Relaxed structures: amorphous Zn49Sn39Ga12 oxide

A learned potential made each cell by melting and quenching, and DFT then relaxed it at 0 K.

A cell of the glass, with its volume free (Ga4O58Sn16Zn20), relaxed in r2SCAN+rVV10:
98
Lattice="10.6019 0 0 0 10.6019 0 0 0 10.6019" pbc="T T T"
Sn 6.575 5.71 0.027
Sn 10.45 9.702 0.047
O 3.174 2.89 0.155
O 1.326 0.35 0.404
O 6.401 1.783 0.52
O 2.561 5.613 0.63
O 8.085 4.678 0.72
O 6.453 9.368 0.75
O 1.189 8.317 0.919
Zn 4.631 2.101 1.049
Sn 7.645 0.302 1.172
Sn 1.649 3.824 1.206
O 5.334 4.448 1.227
Sn 2.808 9.815 1.229
O 4.051 8.249 1.535
O 7.057 6.93 1.638
O 10.437 4.568 1.685
Zn 7.11 3.258 1.804
O 9.477 9.35 1.796
O 8.584 1.845 2.043
O 3.797 0.746 2.141
Zn 3.082 6.601 2.248
O 0.945 2.26 2.351
Zn 8.495 5.832 2.424
Sn 5.938 8.411 2.541
Sn 9.822 3.07 3.032
O 2.867 4.174 2.967
Sn 0.174 8.484 3.044
O 7.007 10.308 3.008
Ga 4.769 4.411 3.059
O 1.711 9.929 3.215
Zn 2.227 1.26 3.276
O 4.723 6.278 3.275
O 5.72 2.794 3.375
O 8.156 4.195 3.445
O 1.835 7.42 3.62
Zn 5.292 0.78 3.787
O 9.646 6.921 3.759
O 4.616 9.45 3.888
O 6.66 7.737 4.298
Zn 8.306 0.374 4.363
O 0.383 4.131 4.387
O 9.255 2.026 4.71
Sn 2.913 8.847 4.656
Zn 7.197 3.068 4.834
O 9.574 9.43 4.815
O 3.015 1.927 4.852
Sn 2.338 3.917 4.972
Zn 5.212 6.58 5.111
O 6.616 0.82 5.339
O 4.218 4.504 5.338
Sn 8.302 7.8 5.321
Sn 10.274 5.617 5.556
O 8.293 5.86 5.811
O 1.654 5.724 5.94
O 3.741 7.643 5.999
O 1.732 9.421 6.191
Zn 10.324 2.448 6.289
O 4.081 10.514 6.484
O 6.811 3.541 6.612
O 10.046 7.546 6.607
Ga 3.02 1.582 6.74
O 1.636 2.96 6.711
O 5.617 6.11 6.921
O 7.399 8.709 6.906
Sn 10.489 9.536 6.856
Sn 6.104 10.415 6.958
O 9.816 0.734 7.133
O 10.023 4.278 7.057
Sn 5.016 4.177 7.226
Ga 2.83 6.521 7.157
Zn 8.123 4.564 7.607
O 4.359 2.373 7.712
Sn 3.166 9.511 8.037
O 2.028 0.596 8.085
Ga 6.305 7.354 8.055
O 5.212 8.943 8.143
O 3.179 4.993 8.151
Zn 1.116 4.271 8.25
O 6.864 0.774 8.449
Zn 9.572 7.036 8.548
O 2.363 7.734 8.491
Zn 8.761 1.323 8.608
O 7.77 6.388 8.841
O 10.342 8.885 8.826
O 8.428 3.162 9.031
O 5.713 4.277 9.22
Zn 6.493 2.491 9.251
O 0.163 5.785 9.337
Zn 1.968 1.682 9.671
O 5.284 6.896 9.71
O 0.789 3.238 9.947
Zn 3.917 4.67 10.049
O 3.616 9.961 9.987
Zn 1.548 6.871 10.117
O 8.94 0.285 10.248
Zn 9.637 4.187 10.236
Zn 5.122 8.756 10.202

A cell of the glass, with its volume free (Ga6O61Sn16Zn20), relaxed in r2SCAN+rVV10:
103
Lattice="10.8907 0 0 0 10.8907 0 0 0 10.8907" pbc="T T T"
O 0.545 8.067 0.193
O 8.093 0.345 0.432
Sn 9.813 1.308 0.356
O 5.134 4.648 0.351
O 3.779 7.83 0.439
Zn 4.404 9.62 0.45
Zn 2.026 7.035 0.549
O 6.526 7.063 0.596
O 2.882 2.68 0.898
O 0.112 10.558 0.867
Sn 1.177 3.88 1.01
O 0.409 2.089 1.5
O 8.642 8.769 1.515
Zn 1.76 0.742 1.687
O 1.999 5.523 1.673
O 5.929 9.692 1.73
O 7.452 4.466 1.759
Zn 10.693 8.758 1.849
O 3.218 10.46 1.813
Sn 9.047 5.765 1.919
O 10.375 4.322 2.185
Zn 5.486 5.004 2.279
Sn 7.73 10.517 2.299
Zn 6.306 7.868 2.482
O 6.524 1.255 2.648
Zn 4.789 0.351 2.699
O 10.405 6.98 2.845
O 9.26 0.843 2.959
Zn 9.591 2.892 3.231
O 4.988 6.671 3.163
O 7.914 6.581 3.408
Zn 2.741 9.364 3.39
Zn 1.169 6.061 3.479
O 10.378 9.345 3.706
O 7.458 9.144 3.915
O 1.747 0.181 3.959
O 5.614 4.146 4.006
O 4.384 1.871 4.149
O 2.301 7.707 4.078
Ga 9.137 7.965 4.068
Sn 10.629 0.267 4.421
Sn 6.464 2.299 4.36
O 8.173 3.309 4.425
O 2.644 5.11 4.436
O 4.431 10.136 4.405
O 0.041 2.241 4.504
Zn 7.372 5.084 4.553
Zn 3.83 3.685 4.817
Sn 3.868 6.671 4.813
O 10.846 5.084 5.086
Ga 6.115 9.557 5.197
O 6.794 0.507 5.425
Sn 3.263 0.724 5.367
O 9.597 7.634 5.822
O 4.99 8.005 5.82
Sn 0.777 3.425 5.907
O 2.585 2.586 5.971
O 7.055 5.751 6.287
O 10.123 10.712 6.343
O 6.149 2.935 6.465
O 4.25 5.343 6.562
Sn 0.042 6.318 6.659
O 2.179 10.639 6.69
O 7.057 8.866 6.866
Zn 0.618 9.501 6.934
Zn 8.172 7.072 7.019
O 4.597 0.563 7.103
Ga 6.313 1.213 7.085
O 1.336 7.728 7.053
O 1.392 4.832 7.327
O 10.535 2.775 7.41
Sn 6.011 4.663 7.549
Ga 5.487 8.144 7.648
Zn 9.522 1.187 7.67
Ga 3.072 4.935 7.983
O 9.562 6.069 8.051
Zn 8.13 9.787 8.181
O 7.632 0.799 8.284
Sn 3.215 10.741 8.441
O 4.037 8.868 8.459
O 5.793 6.57 8.614
O 4.379 3.787 8.695
Zn 2.376 7.825 8.687
Zn 0.787 2.436 8.948
O 2.543 1.697 9.038
O 7.371 4.364 8.991
O 1.573 9.627 8.99
O 9.445 8.953 9.323
O 10.495 0.79 9.416
O 3.042 6.152 9.413
Zn 9.687 4.791 9.491
O 6.747 9.176 9.595
O 0.608 4.063 10.019
O 4.436 0.246 10.065
Zn 6.558 0.26 10.1
Ga 0.133 9.648 10.108
Sn 4.036 2.42 10.214
Sn 4.892 6.482 10.423
O 5.979 2.136 10.573
Sn 8.09 8.05 10.616
O 9.008 3.079 10.69
Sn 7.102 3.734 10.835
O 9.049 6.236 10.867

A cell of the glass, with its volume free (Ga4O58Sn16Zn20), relaxed in r2SCAN+rVV10:
98
Lattice="10.5299 0 0 0 10.5299 0 0 0 10.5299" pbc="T T T"
Ga 8.457 0.469 0.066
Zn 8.347 3.304 0.351
O 10.197 6.663 0.426
Zn 2.482 10.208 0.468
Zn 5.456 1.57 0.613
O 7.863 5.155 0.684
O 9.531 9.603 0.845
Sn 6.169 6.184 0.916
O 7.263 7.867 0.916
O 0.107 4.117 1.133
O 4.782 4.74 1.088
O 4.604 7.593 1.09
O 1.929 8.483 1.224
O 4.224 0.021 1.423
O 6.89 0.161 1.463
O 8.869 1.82 1.58
Sn 5.781 9.082 1.73
O 1.593 0.844 1.865
Zn 0.237 2.33 2.029
Sn 9.592 5.683 2.043
O 6.034 2.734 2.124
Zn 0.432 9.59 2.065
Zn 2.485 7.019 2.421
O 3.208 3.009 2.769
Sn 3.36 1.061 2.943
Sn 7.34 1.512 2.998
O 6.135 5.824 3.013
Sn 4.857 4.204 3.05
O 0.757 6.011 3.177
O 8.534 4.681 3.284
O 3.384 5.588 3.496
O 8.664 7.479 3.588
Zn 1.86 4.243 3.722
O 5.742 8.458 3.673
O 5.238 0.797 3.895
O 0.256 2.942 3.936
O 0.187 9.912 3.944
O 2.345 8.016 4.142
O 7.765 10.419 4.192
O 7.897 2.477 4.623
Sn 7.024 6.767 4.554
O 2.629 0.872 4.768
Sn 9.183 9.061 4.84
O 5.2 3.536 4.891
Ga 0.966 6.788 4.892
Sn 9.235 3.974 4.974
Zn 3.842 6.999 4.955
Zn 1.855 9.627 5.017
Sn 5.952 9.909 5.14
Zn 1.053 1.943 5.39
Zn 3.913 2.355 5.623
O 2.324 3.528 5.641
O 0.149 5.162 5.79
O 7.924 5.407 5.852
O 5.43 6.378 5.888
O 10.294 7.762 5.915
O 7.382 8.45 5.86
Zn 8.335 1.346 6.147
O 2.331 6.544 6.238
O 4.509 9.103 6.221
Zn 6.132 4.448 6.256
O 9.35 10.234 6.623
O 9.309 2.915 6.706
O 6.666 0.537 6.8
O 1.86 9.487 6.945
Sn 1.821 4.779 7.097
Zn 9.458 6.387 7.125
O 4.021 1.444 7.3
O 0.96 1.565 7.259
Zn 7.661 9.334 7.582
Zn 4.738 6.658 7.728
Zn 1.534 7.667 7.801
O 6.474 3.558 7.892
O 3.712 4.857 7.852
Sn 3.703 9.88 7.892
Sn 0.33 10.37 8.08
Ga 10.172 2.722 8.331
O 0.63 5.964 8.295
Sn 5.842 1.7 8.351
Zn 2.595 2.018 8.628
O 8.256 6.887 8.568
O 3.474 7.937 8.602
O 1.38 3.55 8.801
Zn 7.567 5.037 8.874
O 0.105 8.595 8.896
O 2.224 0.156 9.208
O 5.158 10.466 9.157
O 9.849 1.148 9.322
O 9.327 4.089 9.292
O 5.636 5.845 9.417
O 7.92 9.621 9.369
O 4.275 2.561 9.778
Sn 4.005 4.556 9.804
O 7.142 1.848 9.965
Ga 0.523 5.054 10.007
Sn 9.01 8.076 10.095
O 2.393 5.601 10.444
Zn 2.956 7.493 10.413

A cell of the glass, with its volume free (Ga6O61Sn16Zn20), relaxed in r2SCAN+rVV10:
103
Lattice="10.7917 0 0 0 10.7917 0 0 0 10.7917" pbc="T T T"
O 4.597 4.272 0.101
Zn 6.29 3.588 0.345
O 7.875 4.781 0.413
Zn 3.351 0.968 0.451
O 10.21 6.059 0.452
O 6.469 9.497 0.492
O 8.796 1.818 0.648
O 2.069 5.344 0.803
O 1.049 8.443 0.757
O 5.022 6.846 0.96
Zn 6.95 6.488 1.146
O 3.254 9.915 1.085
O 5.119 1.38 1.151
Ga 10.084 7.812 1.167
Zn 4.694 8.729 1.192
O 10.777 3.473 1.43
Sn 3.848 5.32 1.57
Sn 10.561 1.327 1.667
Sn 8.781 3.637 1.819
O 8.307 7.836 1.933
O 1.798 1.147 2.09
Zn 0.596 5.372 2.054
Sn 1.629 9.792 2.214
O 6.797 3.41 2.299
O 10.454 10.218 2.379
Zn 7.172 9.384 2.508
O 4.071 3.676 2.881
O 7.006 0.427 2.971
Sn 5.508 1.966 2.995
O 10.68 7.283 2.966
O 9.459 2.169 3.228
O 5.301 8.77 3.162
O 9.031 4.922 3.392
O 6.782 6.219 3.36
O 3.59 6.364 3.396
Sn 8.75 6.977 3.781
Zn 2.163 1.619 3.879
O 1.328 5.116 3.875
O 2.45 9.029 3.915
O 4.106 0.857 3.954
Ga 8.148 1.249 4.12
Ga 5.262 6.99 4.072
Zn 1.512 7.145 4.171
Zn 6.927 4.427 4.284
Sn 3.214 4.6 4.547
O 6.698 2.451 4.669
Zn 10.468 4.555 4.688
O 7.874 8.55 4.673
Sn 4.481 9.832 4.723
O 0.906 0.522 4.861
O 5.075 5.064 5.148
O 2.602 2.859 5.203
O 9.711 6.405 5.462
O 5.118 7.997 5.645
Zn 1.617 9.577 5.748
O 8.611 0.772 5.802
O 6.083 10.59 5.864
O 1.422 7.508 6.117
O 10.313 3.456 6.219
O 7.325 4.831 6.253
Sn 10.496 0.806 6.396
Zn 3.367 1.519 6.398
O 2.611 5.163 6.399
Sn 6.879 8.847 6.403
O 3.378 10.308 6.388
Zn 6.811 1.611 6.537
O 10.641 9.535 6.542
Ga 5.587 4.429 6.84
Zn 1.329 3.785 6.991
Sn 10.173 7.598 7.005
O 5.029 2.562 7.056
Ga 8.868 4.288 7.111
O 1.517 1.838 7.255
O 8.418 8.389 7.632
Sn 2.309 6.625 7.749
O 8.041 2.74 7.756
O 9.549 5.724 8.068
O 5.967 8.755 8.244
O 4.834 5.199 8.298
O 10.122 0.677 8.384
Zn 3.888 9.657 8.353
O 0.648 7.623 8.619
O 1.727 4.924 8.746
O 3.561 7.732 8.752
O 1.952 10.351 8.812
Zn 4.812 2.036 8.889
Zn 5.361 6.908 9.046
Sn 1.135 1.508 9.176
O 7.636 0.074 9.347
Sn 8.699 1.827 9.393
Zn 3.403 4.286 9.449
O 4.638 0.232 9.518
O 10.52 3.02 9.451
Sn 7.622 8.894 9.552
O 2.87 2.328 9.826
Zn 8.833 5.862 9.828
Sn 0.608 9.305 9.776
O 6.583 2.231 9.87
O 7.179 6.981 9.948
Zn 0.549 4.632 10.327
O 9.512 8.783 10.335
Ga 6.161 0.468 10.615
O 0.472 0.421 10.753

A cell of the glass, with its volume free (Ga6O59Sn15Zn20), relaxed in r2SCAN+rVV10:
100
Lattice="10.6031 0 0 0 10.6031 0 0 0 10.6031" pbc="T T T"
O 0.536 7.907 0.139
Ga 2.113 4.367 0.28
Sn 7.387 0.484 0.702
O 1.271 0.605 0.943
O 3.652 3.216 0.932
O 5.135 7.511 0.925
O 6.649 2.363 1.039
O 2.857 8.809 1.056
O 4.114 0.486 1.207
O 7.545 5.638 1.34
O 2.989 5.795 1.313
Zn 9.481 6.289 1.428
Sn 10.5 1.961 1.637
O 9.152 3.572 1.632
O 1.157 3.54 1.742
Sn 1.717 7.323 1.737
Sn 7.041 7.747 1.658
O 8.924 0.758 1.996
O 6.579 9.762 2.02
O 8.928 8.039 2.125
Sn 7.273 3.87 2.289
Sn 2.581 10.399 2.353
Zn 4.597 6.232 2.556
O 5.378 4.343 2.74
O 0.375 6.264 2.725
Sn 3.863 2.957 2.901
O 1.28 8.913 3.119
O 2.388 1.537 3.327
Zn 1.088 4.593 3.431
O 6.2 7.033 3.403
Zn 5.573 10.381 3.611
Zn 8.966 0.079 3.761
O 3.045 6.787 3.767
Zn 9.951 7.848 3.788
O 3.797 9.648 3.818
O 10.346 1.64 3.945
O 4.969 1.755 4.08
O 7.85 3.29 4.155
O 2.884 4.149 4.159
O 8.846 6.428 4.592
O 7.168 0.243 4.746
Sn 2.464 8.447 4.821
Zn 1.37 1.34 5.005
Ga 9.485 2.901 5.034
O 9.373 9.292 5.034
Zn 6.628 2.136 5.082
O 0.047 4.305 5.061
Ga 3.563 5.595 5.2
Sn 6.942 6.295 5.163
O 0.709 7.401 5.537
O 5.347 5.206 5.57
O 1.55 10.022 5.823
Zn 4.043 1.797 5.865
Ga 7.685 9.563 6.04
O 6.694 7.988 6.115
Sn 9.888 5.813 6.229
O 3.705 7.655 6.161
O 2.232 2.129 6.541
O 7.963 5.087 6.583
O 9.214 2.262 6.767
O 5.784 2.608 6.769
Sn 0.057 8.969 6.838
O 4.266 0.192 6.971
O 3.126 5.074 6.957
Zn 5.006 8.826 7.074
Zn 4.966 4.386 7.401
O 8.973 9.926 7.412
Zn 7.73 3.42 7.53
O 6.554 9.967 7.546
Zn 2.396 0.327 7.566
Zn 1.794 3.736 7.628
O 9.592 7.313 7.703
O 0.285 5.004 7.785
Zn 3.004 6.924 7.849
Ga 5.753 0.976 8.071
O 1.447 8.161 8.167
O 0.558 0.104 8.359
Sn 9.35 1.032 8.535
O 7.429 1.775 8.741
O 4.421 7.947 8.915
Zn 7.64 9.105 8.964
O 4.732 2.134 9.143
Sn 0.428 6.624 9.101
O 5.372 5.024 9.232
O 7.869 4.288 9.367
O 1.996 3.043 9.511
O 2.302 5.819 9.514
O 2.97 10.418 9.475
Zn 7.052 6.003 9.613
Zn 6.111 3.255 9.941
Zn 1.079 9.675 10.008
O 6.007 10.352 9.981
O 8.77 10.355 10.049
O 9.988 2.221 10.121
Zn 4.198 6.259 10.178
O 7.558 7.678 10.198
Sn 3.207 1.645 10.325
Ga 9.326 3.902 10.346
O 10.396 5.366 10.547
Sn 4.44 9.247 10.477
